Relaxed structures from a DFT study of Ta on Co's site at the prismatic ⟨a⟩ edge dislocation in Co (P63/mmc)

They can include metastable forms and reference structures, such as a clean host or a free molecule. Learned potentials proposed many of the starting structures, and made any amorphous part.

The defect in the dipole's cell (Co647Ta, net moment 1067.8 μB), relaxed in RPBE with the first 420 atoms held:
648
Lattice="34.2018 0 0 1.196 26.1624 0 0 0 8.156" pbc="T T T"
Co 23.13 1.136 0.001
Co 25.724 1.114 0.001
Co 20.522 1.218 0.001
Co 28.325 1.156 0.001
Co 30.947 1.248 0.001
Co 17.907 1.325 0.001
Co 15.282 1.448 0.001
Co 33.582 1.363 0.001
Co 12.645 1.569 0.001
Co 10.004 1.654 0.001
Co 21.863 3.33 0.001
Co 24.433 3.286 0.001
Co 27.003 3.29 0.001
Co 29.584 3.343 0.001
Co 19.279 3.416 0.001
Co 32.184 3.433 0.001
Co 0.604 3.548 0.001
Co 16.681 3.523 0.001
Co 14.055 3.643 0.001
Co 3.256 3.677 0.001
Co 5.948 3.788 0.001
Co 8.689 3.794 0.001
Co 11.393 3.764 0.001
Co 20.625 5.539 0.001
Co 23.17 5.476 0.001
Co 25.712 5.454 0
Co 28.258 5.478 0
Co 30.814 5.542 0
Co 18.069 5.632 0.001
Co 33.387 5.639 0
Co 15.489 5.74 0.001
Co 1.791 5.756 0
Co 4.462 5.893 0
Co 12.86 5.859 0.001
Co 7.307 5.96 0.001
Co 10.089 5.976 0.001
Co 24.451 7.643 0
Co 26.961 7.641 0
Co 21.945 7.691 0.001
Co 29.471 7.686 0
Co 19.448 7.778 0.001
Co 31.973 7.774 0
Co 16.964 7.889 0.001
Co 34.456 7.896 0.001
Co 14.511 8.026 0.001
Co 2.693 8.055 0.001
Co 12.108 8.194 0.001
Co 5.075 8.252 0.001
Co 7.418 8.374 0.002
Co 9.756 8.363 0.001
Co 25.699 9.824 0
Co 28.177 9.848 0
Co 20.755 9.941 0.001
Co 23.222 9.857 0
Co 30.647 9.928 0
Co 33.101 10.05 0.001
Co 18.301 10.056 0.001
Co 1.332 10.203 0.001
Co 15.864 10.191 0.001
Co 13.442 10.341 0.001
Co 24.464 12.03 0
Co 26.921 12.021 0
Co 22.016 12.106 0.001
Co 29.372 12.085 0
Co 19.579 12.227 0.001
Co 31.811 12.207 0.001
Co 17.148 12.363 0.001
Co 25.688 14.207 0
Co 28.122 14.243 0
Co 23.255 14.27 0
Co 20.83 14.395 0.001
Co 30.55 14.361 0
Co 18.404 14.535 0.001
Co 24.494 16.426 0
Co 26.886 16.402 0
Co 29.284 16.504 0
Co 22.092 16.554 0.001
Co 19.679 16.699 0.001
Co 17.246 16.829 0.001
Co 23.391 18.729 0.001
Co 25.705 18.685 0
Co 28.006 18.699 0
Co 30.348 18.81 0.001
Co 21.021 18.854 0.001
Co 18.587 18.973 0.001
Co 22.736 20.983 0.001
Co 25.505 20.987 0.001
Co 28.481 20.964 0.001
Co 31.164 21.04 0.001
Co 20.099 21.076 0.001
Co 17.513 21.182 0.001
Co 24.211 23.03 0.001
Co 26.966 22.966 0.001
Co 21.553 23.127 0.001
Co 29.68 23.074 0.001
Co 18.925 23.246 0.001
Co 32.335 23.191 0.001
Co 16.319 23.366 0.001
Co 25.616 25.117 0.001
Co 28.252 25.14 0.001
Co 22.968 25.197 0.001
Co 30.901 25.236 0.001
Co 20.338 25.301 0.001
Co 17.711 25.425 0.001
Co 33.546 25.354 0.001
Co 15.089 25.548 0.001
Co 21.805 0.52 2.04
Co 24.421 0.459 2.04
Co 27.035 0.479 2.04
Co 19.189 0.621 2.04
Co 29.657 0.562 2.04
Co 16.566 0.744 2.04
Co 32.291 0.679 2.04
Co 13.939 0.867 2.04
Co 11.309 0.97 2.04
Co 23.138 2.623 2.04
Co 25.718 2.604 2.04
Co 28.304 2.644 2.04
Co 20.552 2.698 2.04
Co 30.901 2.732 2.04
Co 17.96 2.802 2.04
Co 33.513 2.845 2.04
Co 15.352 2.922 2.04
Co 1.942 2.969 2.04
Co 12.724 3.042 2.04
Co 4.597 3.087 2.04
Co 10.064 3.137 2.04
Co 7.308 3.195 2.04
Co 21.884 4.802 2.04
Co 24.435 4.759 2.039
Co 26.988 4.764 2.04
Co 29.547 4.817 2.04
Co 19.329 4.884 2.04
Co 32.116 4.905 2.04
Co 0.498 5.011 2.04
Co 16.766 4.986 2.04
Co 3.113 5.12 2.04
Co 14.178 5.092 2.04
Co 5.794 5.2 2.04
Co 8.76 5.176 2.04
Co 11.54 5.184 2.04
Co 23.183 6.936 2.039
Co 25.704 6.915 2.039
Co 28.227 6.94 2.039
Co 20.671 6.998 2.04
Co 30.746 7.003 2.039
Co 18.172 7.089 2.04
Co 33.251 7.098 2.04
Co 1.523 7.213 2.04
Co 15.695 7.195 2.04
Co 3.937 7.349 2.04
Co 13.263 7.314 2.04
Co 10.896 7.438 2.04
Co 6.281 7.463 2.041
Co 8.582 7.479 2.041
Co 21.96 9.141 2.04
Co 24.448 9.093 2.039
Co 26.944 9.091 2.039
Co 29.437 9.137 2.039
Co 19.489 9.227 2.04
Co 31.914 9.225 2.04
Co 17.037 9.339 2.04
Co 34.367 9.346 2.04
Co 2.593 9.495 2.04
Co 14.605 9.47 2.04
Co 12.192 9.616 2.04
Co 23.212 11.297 2.04
Co 25.688 11.263 2.039
Co 28.169 11.288 2.039
Co 20.752 11.383 2.04
Co 30.635 11.369 2.039
Co 18.31 11.501 2.04
Co 33.081 11.494 2.04
Co 15.879 11.634 2.04
Co 26.918 13.445 2.039
Co 21.997 13.539 2.04
Co 24.45 13.456 2.039
Co 29.378 13.515 2.039
Co 31.818 13.644 2.04
Co 19.564 13.668 2.04
Co 17.136 13.806 2.04
Co 25.687 15.6 2.039
Co 28.112 15.644 2.039
Co 23.259 15.68 2.039
Co 20.842 15.829 2.04
Co 30.534 15.785 2.04
Co 18.42 15.979 2.04
Co 24.53 17.805 2.039
Co 26.868 17.79 2.039
Co 29.211 17.906 2.04
Co 22.177 17.977 2.04
Co 19.773 18.144 2.04
Co 24.181 20.189 2.04
Co 26.966 20.205 2.04
Co 21.416 20.31 2.04
Co 29.812 20.266 2.04
Co 18.789 20.428 2.04
Co 22.882 22.404 2.04
Co 25.585 22.369 2.04
Co 28.327 22.375 2.04
Co 20.222 22.526 2.04
Co 31.02 22.483 2.04
Co 17.597 22.646 2.04
Co 24.272 24.513 2.04
Co 26.94 24.482 2.04
Co 21.631 24.599 2.04
Co 29.596 24.552 2.04
Co 18.995 24.721 2.04
Co 32.25 24.669 2.04
Co 16.37 24.843 2.04
Co 23.13 1.136 4.079
Co 25.724 1.114 4.079
Co 20.522 1.218 4.079
Co 28.325 1.156 4.079
Co 30.947 1.248 4.079
Co 17.907 1.325 4.079
Co 15.282 1.448 4.079
Co 33.582 1.363 4.079
Co 12.645 1.569 4.079
Co 10.004 1.654 4.079
Co 21.863 3.33 4.079
Co 24.433 3.286 4.079
Co 27.003 3.29 4.079
Co 29.584 3.343 4.079
Co 19.279 3.416 4.079
Co 32.184 3.433 4.079
Co 0.604 3.548 4.078
Co 16.681 3.523 4.079
Co 14.055 3.643 4.079
Co 3.256 3.677 4.079
Co 5.948 3.788 4.079
Co 8.689 3.794 4.079
Co 11.393 3.764 4.079
Co 20.625 5.539 4.079
Co 23.17 5.476 4.079
Co 25.712 5.454 4.078
Co 28.258 5.478 4.078
Co 30.814 5.542 4.078
Co 18.069 5.632 4.079
Co 33.387 5.639 4.078
Co 15.489 5.74 4.079
Co 1.791 5.756 4.078
Co 4.462 5.893 4.078
Co 12.86 5.859 4.079
Co 7.307 5.96 4.079
Co 10.089 5.976 4.079
Co 24.451 7.643 4.078
Co 26.961 7.641 4.078
Co 21.945 7.691 4.079
Co 29.471 7.686 4.078
Co 19.448 7.778 4.079
Co 31.973 7.774 4.078
Co 16.964 7.889 4.079
Co 34.456 7.897 4.079
Co 14.511 8.026 4.079
Co 2.693 8.055 4.079
Co 12.108 8.194 4.079
Co 5.075 8.252 4.079
Co 7.418 8.374 4.08
Co 9.756 8.363 4.079
Co 25.699 9.824 4.078
Co 28.177 9.848 4.078
Co 20.755 9.941 4.079
Co 23.222 9.857 4.078
Co 30.647 9.928 4.078
Co 33.101 10.05 4.079
Co 18.301 10.056 4.079
Co 1.332 10.203 4.079
Co 15.864 10.191 4.079
Co 13.442 10.341 4.079
Co 24.464 12.03 4.078
Co 26.921 12.021 4.078
Co 22.016 12.106 4.079
Co 29.372 12.085 4.078
Co 19.579 12.227 4.079
Co 31.811 12.207 4.079
Co 17.148 12.363 4.079
Co 25.688 14.207 4.078
Co 28.122 14.243 4.078
Co 23.255 14.27 4.078
Co 20.83 14.395 4.079
Co 30.55 14.361 4.078
Co 18.404 14.535 4.079
Co 24.494 16.426 4.078
Co 26.886 16.402 4.078
Co 29.284 16.504 4.078
Co 22.092 16.554 4.079
Co 19.679 16.699 4.079
Co 17.246 16.829 4.079
Co 23.391 18.729 4.079
Co 25.705 18.685 4.078
Co 28.006 18.699 4.078
Co 30.348 18.81 4.079
Co 21.021 18.854 4.079
Co 18.587 18.973 4.079
Co 22.736 20.983 4.079
Co 25.505 20.987 4.079
Co 28.481 20.964 4.079
Co 31.164 21.04 4.079
Co 20.099 21.076 4.079
Co 17.513 21.182 4.079
Co 24.211 23.03 4.079
Co 26.966 22.966 4.079
Co 21.553 23.127 4.079
Co 29.68 23.074 4.079
Co 18.925 23.246 4.079
Co 32.335 23.191 4.079
Co 16.319 23.366 4.079
Co 25.616 25.117 4.079
Co 28.252 25.14 4.079
Co 22.968 25.197 4.079
Co 30.901 25.236 4.079
Co 20.338 25.301 4.079
Co 17.711 25.425 4.079
Co 33.546 25.354 4.079
Co 15.089 25.548 4.079
Co 21.805 0.52 6.118
Co 24.421 0.459 6.118
Co 27.035 0.479 6.118
Co 19.189 0.621 6.118
Co 29.657 0.562 6.118
Co 16.566 0.744 6.118
Co 32.291 0.679 6.118
Co 13.939 0.867 6.118
Co 11.309 0.97 6.118
Co 23.138 2.623 6.118
Co 25.718 2.604 6.118
Co 28.304 2.644 6.118
Co 20.552 2.698 6.118
Co 30.901 2.732 6.118
Co 17.96 2.802 6.118
Co 33.513 2.845 6.118
Co 15.352 2.922 6.118
Co 1.942 2.969 6.118
Co 12.724 3.042 6.118
Co 4.597 3.087 6.118
Co 10.064 3.137 6.118
Co 7.308 3.195 6.118
Co 21.884 4.802 6.118
Co 24.435 4.759 6.117
Co 26.988 4.764 6.118
Co 29.547 4.817 6.118
Co 19.329 4.884 6.118
Co 32.116 4.905 6.118
Co 0.498 5.011 6.118
Co 16.766 4.986 6.118
Co 3.113 5.12 6.118
Co 14.178 5.092 6.118
Co 5.794 5.2 6.118
Co 8.76 5.176 6.118
Co 11.54 5.184 6.118
Co 23.183 6.936 6.117
Co 25.704 6.915 6.117
Co 28.227 6.94 6.117
Co 20.671 6.998 6.118
Co 30.746 7.003 6.117
Co 18.172 7.089 6.118
Co 33.251 7.098 6.118
Co 1.523 7.213 6.118
Co 15.695 7.195 6.118
Co 3.937 7.349 6.118
Co 13.263 7.314 6.118
Co 10.896 7.438 6.118
Co 6.281 7.463 6.119
Co 8.582 7.479 6.119
Co 21.96 9.141 6.118
Co 24.448 9.093 6.117
Co 26.944 9.091 6.117
Co 29.437 9.137 6.117
Co 19.489 9.227 6.118
Co 31.914 9.225 6.118
Co 17.037 9.339 6.118
Co 34.367 9.346 6.118
Co 2.593 9.495 6.118
Co 14.605 9.47 6.118
Co 12.192 9.616 6.118
Co 23.212 11.297 6.118
Co 25.688 11.263 6.117
Co 28.169 11.288 6.117
Co 20.752 11.383 6.118
Co 30.635 11.369 6.117
Co 18.31 11.501 6.118
Co 33.081 11.494 6.118
Co 15.879 11.634 6.118
Co 26.918 13.445 6.117
Co 21.997 13.539 6.118
Co 24.45 13.456 6.117
Co 29.378 13.515 6.117
Co 31.818 13.644 6.118
Co 19.564 13.668 6.118
Co 17.136 13.806 6.118
Co 25.687 15.6 6.117
Co 28.112 15.644 6.117
Co 23.259 15.68 6.117
Co 20.842 15.829 6.118
Co 30.534 15.785 6.118
Co 18.42 15.979 6.118
Co 24.53 17.805 6.117
Co 26.868 17.79 6.117
Co 29.211 17.906 6.117
Co 22.177 17.977 6.118
Co 19.773 18.144 6.118
Co 24.181 20.189 6.118
Co 26.966 20.205 6.118
Co 21.416 20.31 6.118
Co 29.812 20.266 6.118
Co 18.789 20.428 6.118
Co 22.882 22.404 6.118
Co 25.585 22.369 6.118
Co 28.327 22.375 6.118
Co 20.222 22.526 6.118
Co 31.02 22.483 6.118
Co 17.597 22.646 6.118
Co 24.272 24.513 6.118
Co 26.94 24.482 6.118
Co 21.631 24.599 6.118
Co 29.596 24.552 6.118
Co 18.995 24.721 6.118
Co 32.25 24.669 6.118
Co 16.37 24.843 6.118
Co 2.027 1.491 0.001
Co 4.681 1.608 0.001
Co 7.336 1.68 0.001
Co 3.749 10.37 0.002
Co 6.171 10.512 0.002
Co 11.026 10.485 0.002
Co 8.598 10.56 0.002
Co 34.239 12.358 0.001
Co 2.465 12.514 0.001
Co 14.72 12.501 0.001
Co 4.903 12.636 0.001
Co 12.286 12.628 0.001
Co 7.365 12.707 0.004
Co 9.835 12.701 0.001
Co 32.974 14.515 0.001
Co 1.202 14.665 0.001
Co 15.973 14.667 0.001
Co 3.649 14.792 0.003
Co 13.531 14.785 0.001
Co 6.111 14.856 0.003
Co 8.597 14.883 0.003
Co 11.069 14.87 0.003
Co 31.691 16.663 0.001
Co 34.118 16.812 0.001
Co 2.37 16.936 0.004
Co 14.794 16.94 0.001
Co 12.321 17.026 0.004
Co 32.756 18.947 0.002
Co 1.02 19.064 0.002
Co 16.114 19.08 0.002
Co 3.515 19.164 0.003
Co 11.118 19.235 0.003
Co 13.621 19.17 0.001
Co 33.774 21.15 0.001
Co 2.15 21.261 0.004
Co 14.956 21.286 0.001
Co 4.712 21.357 0.003
Co 9.864 21.419 0.003
Co 12.408 21.37 0.004
Co 34.959 23.319 0.001
Co 3.366 23.437 0.002
Co 5.974 23.513 0.003
Co 13.732 23.473 0.002
Co 8.562 23.556 0.003
Co 11.151 23.55 0.002
Co 1.981 25.485 0.002
Co 4.62 25.598 0.001
Co 7.243 25.682 0.001
Co 9.857 25.705 0.001
Co 12.477 25.65 0.002
Co 7.337 17.028 0.058
Co 6.01 19.245 0.06
Co 8.619 19.271 0.059
Co 0.729 0.808 2.04
Co 3.376 0.925 2.04
Co 6.025 1.021 2.04
Co 8.661 1.048 2.04
Co 5 9.653 2.04
Co 9.791 9.739 2.04
Co 7.399 9.758 2.041
Co 1.309 11.643 2.04
Co 3.731 11.794 2.04
Co 13.455 11.773 2.04
Co 6.16 11.914 2.041
Co 11.031 11.893 2.04
Co 8.597 11.953 2.04
Co 34.244 13.799 2.04
Co 14.706 13.941 2.04
Co 2.47 13.951 2.04
Co 4.906 14.067 2.04
Co 7.362 14.139 2.04
Co 9.823 14.128 2.04
Co 12.269 14.061 2.04
Co 32.95 15.955 2.04
Co 1.18 16.107 2.04
Co 15.983 16.112 2.04
Co 3.632 16.232 2.04
Co 13.531 16.225 2.04
Co 6.086 16.3 2.04
Co 8.603 16.326 2.04
Co 11.063 16.308 2.04
Co 31.588 18.102 2.04
Co 17.321 18.278 2.04
Co 34.022 18.261 2.04
Co 2.296 18.385 2.04
Co 14.841 18.388 2.04
Co 4.787 18.462 2.04
Co 7.321 18.523 2.04
Co 9.854 18.509 2.04
Co 12.348 18.474 2.04
Co 32.483 20.403 2.04
Co 16.213 20.536 2.04
Co 35.087 20.522 2.04
Co 3.461 20.62 2.041
Co 13.66 20.628 2.04
Co 6.019 20.712 2.04
Co 8.57 20.736 2.04
Co 11.113 20.69 2.04
Co 33.671 22.612 2.04
Co 2.088 22.73 2.04
Co 4.687 22.828 2.04
Co 12.421 22.839 2.04
Co 15.001 22.752 2.04
Co 7.276 22.876 2.04
Co 9.853 22.889 2.04
Co 34.894 24.799 2.04
Co 3.325 24.919 2.04
Co 5.952 25.007 2.04
Co 11.151 25.035 2.04
Co 13.758 24.951 2.04
Co 8.555 25.052 2.04
Co 7.337 17.028 4.022
Co 6.01 19.245 4.019
Co 8.619 19.271 4.021
Co 2.027 1.49 4.079
Co 4.681 1.608 4.079
Co 7.336 1.68 4.079
Co 3.749 10.37 4.079
Co 6.171 10.512 4.079
Co 11.026 10.485 4.079
Co 8.598 10.56 4.079
Co 34.239 12.358 4.079
Co 2.465 12.514 4.079
Co 14.72 12.501 4.079
Co 4.903 12.636 4.08
Co 12.286 12.628 4.079
Co 7.365 12.707 4.077
Co 9.835 12.701 4.079
Co 32.974 14.515 4.079
Co 1.202 14.665 4.08
Co 15.973 14.667 4.079
Co 3.649 14.792 4.077
Co 13.531 14.785 4.08
Co 6.111 14.856 4.078
Co 8.597 14.883 4.078
Co 11.069 14.87 4.077
Co 31.691 16.663 4.079
Co 34.118 16.812 4.079
Co 2.37 16.936 4.077
Co 14.794 16.94 4.079
Co 4.857 17.032 4.1
Co 12.321 17.026 4.077
Co 9.821 17.08 4.1
Co 32.756 18.947 4.078
Co 1.02 19.064 4.079
Co 16.114 19.08 4.078
Co 3.515 19.164 4.078
Co 11.117 19.235 4.078
Co 13.621 19.17 4.079
Co 33.774 21.15 4.079
Co 2.15 21.261 4.077
Co 14.956 21.286 4.079
Co 4.712 21.357 4.078
Co 7.291 21.38 4.1
Co 9.864 21.419 4.077
Co 12.408 21.37 4.077
Co 34.959 23.319 4.079
Co 3.366 23.437 4.079
Co 5.974 23.513 4.077
Co 13.732 23.473 4.079
Co 8.562 23.556 4.077
Co 11.151 23.55 4.079
Co 1.981 25.485 4.078
Co 4.62 25.598 4.079
Co 7.243 25.682 4.08
Co 9.857 25.705 4.079
Co 12.477 25.65 4.078
Co 0.728 0.81 6.118
Co 3.376 0.927 6.118
Co 6.025 1.024 6.118
Co 8.662 1.05 6.118
Co 5 9.651 6.118
Co 9.792 9.737 6.118
Co 7.399 9.756 6.119
Co 1.307 11.643 6.118
Co 3.729 11.79 6.118
Co 13.456 11.773 6.118
Co 6.16 11.909 6.118
Co 8.598 11.948 6.118
Co 11.033 11.889 6.118
Co 34.243 13.799 6.118
Co 2.468 13.949 6.118
Co 14.708 13.941 6.118
Co 4.903 14.059 6.118
Co 7.363 14.119 6.118
Co 9.827 14.119 6.118
Co 12.272 14.058 6.118
Co 32.948 15.954 6.118
Co 1.175 16.106 6.118
Co 15.985 16.111 6.118
Co 3.621 16.227 6.118
Co 13.535 16.225 6.118
Co 6.08 16.252 6.118
Co 8.61 16.28 6.118
Co 11.075 16.303 6.118
Co 31.586 18.102 6.118
Co 17.322 18.279 6.118
Co 34.016 18.261 6.118
Co 2.282 18.388 6.118
Co 14.846 18.388 6.118
Co 4.74 18.481 6.118
Ta 7.319 18.532 6.118
Co 9.9 18.528 6.118
Co 12.362 18.476 6.118
Co 32.481 20.403 6.118
Co 16.215 20.536 6.118
Co 35.081 20.524 6.118
Co 3.441 20.631 6.118
Co 13.666 20.63 6.118
Co 5.976 20.746 6.118
Co 11.133 20.701 6.118
Co 8.613 20.771 6.118
Co 33.668 22.613 6.118
Co 2.082 22.734 6.118
Co 4.675 22.841 6.118
Co 12.427 22.843 6.118
Co 15.004 22.753 6.118
Co 7.276 22.89 6.118
Co 9.864 22.901 6.118
Co 34.892 24.8 6.118
Co 3.321 24.924 6.118
Co 5.95 25.012 6.118
Co 11.154 25.04 6.118
Co 13.759 24.953 6.118
Co 8.557 25.056 6.118
Co 4.857 17.032 8.136
Co 9.82 17.08 8.136
Co 7.291 21.38 8.136

The defect in the perfect supercell (Co255Ta, net moment 418.3 μB), relaxed in RPBE with the first 38 atoms held:
256
Lattice="20.1267 0 0 10.0633 17.4302 0 0 0 8.156" pbc="T T T"
Co 10.063 1.453 0
Co 10.063 5.81 0
Co 8.805 7.989 0
Co 11.321 7.989 0
Co 15.095 10.168 0
Co 25.159 10.168 0
Co 18.869 12.346 0
Co 21.385 12.346 0
Co 20.127 14.525 0
Co 10.063 2.905 2.039
Co 10.063 7.263 2.039
Co 6.29 9.441 2.039
Co 13.837 9.441 2.039
Co 17.611 11.62 2.039
Co 20.127 11.62 2.039
Co 22.643 11.62 2.039
Co 18.869 13.799 2.039
Co 21.385 13.799 2.039
Co 20.127 15.978 2.039
Co 10.063 1.453 4.078
Co 10.063 5.81 4.078
Co 8.805 7.989 4.078
Co 11.321 7.989 4.078
Co 15.095 10.168 4.078
Co 25.159 10.168 4.078
Co 18.869 12.346 4.078
Co 21.385 12.346 4.078
Co 20.127 14.525 4.078
Co 10.063 2.905 6.117
Co 10.063 7.263 6.117
Co 6.29 9.441 6.117
Co 13.837 9.441 6.117
Co 17.611 11.62 6.117
Co 20.127 11.62 6.117
Co 22.643 11.62 6.117
Co 18.869 13.799 6.117
Co 21.385 13.799 6.117
Co 20.127 15.978 6.117
Co 17.543 1.448 0.001
Co 5.057 1.452 -0.001
Co 7.559 1.454 0
Co 12.57 1.455 0
Co 15.073 1.452 0
Ta 20.128 1.453 0
Co 3.789 3.64 0
Co 6.298 3.634 0
Co 8.809 3.634 0
Co 11.321 3.634 0
Co 13.832 3.635 0
Co 16.34 3.641 0
Co 18.841 3.697 0
Co 21.415 3.696 -0.001
Co 5.038 5.816 0
Co 7.551 5.812 0
Co 12.578 5.813 0
Co 15.091 5.816 0
Co 17.602 5.833 0
Co 20.128 5.836 0
Co 22.654 5.832 -0.001
Co 6.293 7.991 0
Co 13.836 7.99 0
Co 16.348 7.999 0
Co 18.869 8.001 0
Co 21.388 8.001 0
Co 23.908 7.998 0
Co 7.55 10.167 0
Co 10.065 10.165 0
Co 12.58 10.166 0
Co 17.611 10.171 0
Co 20.128 10.172 0
Co 22.645 10.172 0
Co 8.806 12.341 0
Co 11.325 12.341 0
Co 13.843 12.338 0
Co 16.356 12.345 0
Co 23.901 12.346 0
Co 26.414 12.338 0
Co 10.066 14.51 0
Co 12.594 14.506 0
Co 15.105 14.519 0
Co 17.616 14.524 0
Co 22.641 14.524 0
Co 25.153 14.52 0
Co 27.663 14.507 0
Co 11.364 16.647 0
Co 28.894 16.648 0.001
Co 13.86 16.693 0
Co 16.365 16.701 0
Co 18.873 16.704 0
Co 21.384 16.704 0
Co 23.892 16.702 0
Co 26.398 16.693 0
Co 3.791 0.718 2.04
Co 6.298 0.723 2.039
Co 8.806 0.724 2.04
Co 11.317 0.725 2.04
Co 13.825 0.724 2.039
Co 16.332 0.719 2.042
Co 2.499 2.896 2.017
Co 5.028 2.902 2.041
Co 7.546 2.904 2.039
Co 12.577 2.905 2.039
Co 15.095 2.903 2.041
Co 17.623 2.896 2.019
Co 3.77 5.082 2.041
Co 6.287 5.082 2.038
Co 8.803 5.083 2.039
Co 11.319 5.084 2.039
Co 13.835 5.083 2.038
Co 16.353 5.082 2.041
Co 18.863 5.103 2.041
Co 21.386 5.103 2.04
Co 5.03 7.262 2.039
Co 7.546 7.261 2.039
Co 12.577 7.262 2.039
Co 15.093 7.262 2.039
Co 17.605 7.271 2.039
Co 20.125 7.274 2.042
Co 22.643 7.271 2.039
Co 8.804 9.44 2.039
Co 11.32 9.44 2.039
Co 16.351 9.443 2.04
Co 18.866 9.446 2.039
Co 21.384 9.446 2.039
Co 23.9 9.443 2.04
Co 7.547 11.619 2.039
Co 10.062 11.619 2.038
Co 12.577 11.618 2.039
Co 15.096 11.617 2.04
Co 25.155 11.617 2.04
Co 8.804 13.8 2.041
Co 11.32 13.8 2.041
Co 13.842 13.79 2.039
Co 16.356 13.794 2.039
Co 23.896 13.795 2.04
Co 26.408 13.79 2.039
Co 10.062 15.993 2.019
Co 12.593 15.963 2.041
Co 15.104 15.97 2.042
Co 17.615 15.974 2.039
Co 22.637 15.975 2.04
Co 25.147 15.971 2.042
Co 27.657 15.964 2.041
Co 1.298 0.701 2.096
Co 18.827 0.702 2.095
Co 20.125 2.952 2.096
Co 2.54 1.465 4.078
Co 5.044 1.454 4.078
Co 7.554 1.455 4.078
Co 12.576 1.455 4.078
Co 15.086 1.455 4.078
Co 17.591 1.465 4.079
Co 20.129 1.454 4.078
Co 3.778 3.634 4.078
Co 6.293 3.634 4.078
Co 8.808 3.633 4.078
Co 11.323 3.633 4.078
Co 13.837 3.634 4.078
Co 16.352 3.634 4.078
Co 18.85 3.647 4.078
Co 21.408 3.647 4.078
Co 5.035 5.812 4.078
Co 7.549 5.811 4.078
Co 12.579 5.812 4.078
Co 15.094 5.813 4.078
Co 17.607 5.821 4.078
Co 20.129 5.814 4.078
Co 22.65 5.82 4.078
Co 6.292 7.99 4.078
Co 13.837 7.99 4.078
Co 16.351 7.994 4.078
Co 18.869 7.994 4.078
Co 21.388 7.994 4.078
Co 23.905 7.994 4.078
Co 7.55 10.168 4.078
Co 10.065 10.167 4.078
Co 12.58 10.167 4.078
Co 17.612 10.17 4.078
Co 20.128 10.17 4.078
Co 22.645 10.171 4.078
Co 8.808 12.345 4.078
Co 11.323 12.345 4.078
Co 13.841 12.342 4.078
Co 16.355 12.346 4.078
Co 23.902 12.347 4.078
Co 26.417 12.342 4.078
Co 10.066 14.524 4.078
Co 12.586 14.517 4.078
Co 15.1 14.523 4.078
Co 17.614 14.525 4.078
Co 22.643 14.526 4.078
Co 25.158 14.524 4.078
Co 27.672 14.517 4.078
Co 11.325 16.68 4.078
Co 13.842 16.704 4.078
Co 16.359 16.704 4.078
Co 18.872 16.704 4.078
Co 21.386 16.705 4.078
Co 23.899 16.705 4.078
Co 26.416 16.704 4.079
Co 28.933 16.681 4.079
Co 1.297 0.702 6.059
Co 3.791 0.718 6.115
Co 6.298 0.723 6.117
Co 8.806 0.724 6.116
Co 11.317 0.725 6.116
Co 13.825 0.724 6.117
Co 16.332 0.719 6.115
Co 18.826 0.702 6.062
Co 2.5 2.896 6.137
Co 5.028 2.902 6.115
Co 7.546 2.904 6.117
Co 12.577 2.905 6.117
Co 15.095 2.903 6.115
Co 17.623 2.896 6.138
Co 20.125 2.952 6.059
Co 3.77 5.082 6.115
Co 6.287 5.082 6.117
Co 8.803 5.083 6.117
Co 11.319 5.084 6.117
Co 13.835 5.083 6.118
Co 16.353 5.082 6.115
Co 18.863 5.103 6.115
Co 21.386 5.104 6.115
Co 5.03 7.262 6.117
Co 7.546 7.261 6.117
Co 12.577 7.262 6.117
Co 15.092 7.262 6.117
Co 17.605 7.271 6.117
Co 20.125 7.274 6.114
Co 22.644 7.271 6.117
Co 8.804 9.44 6.117
Co 11.32 9.44 6.117
Co 16.351 9.443 6.116
Co 18.866 9.446 6.117
Co 21.384 9.446 6.117
Co 23.9 9.443 6.116
Co 7.547 11.619 6.117
Co 10.062 11.619 6.118
Co 12.578 11.618 6.117
Co 15.096 11.617 6.116
Co 25.155 11.617 6.116
Co 8.804 13.8 6.115
Co 11.32 13.8 6.115
Co 13.842 13.79 6.117
Co 16.356 13.795 6.117
Co 23.895 13.795 6.117
Co 26.408 13.79 6.117
Co 10.062 15.993 6.138
Co 12.593 15.963 6.115
Co 15.104 15.97 6.114
Co 17.614 15.974 6.117
Co 22.637 15.975 6.117
Co 25.146 15.971 6.115
Co 27.657 15.964 6.115
Co 2.587 1.447 8.155
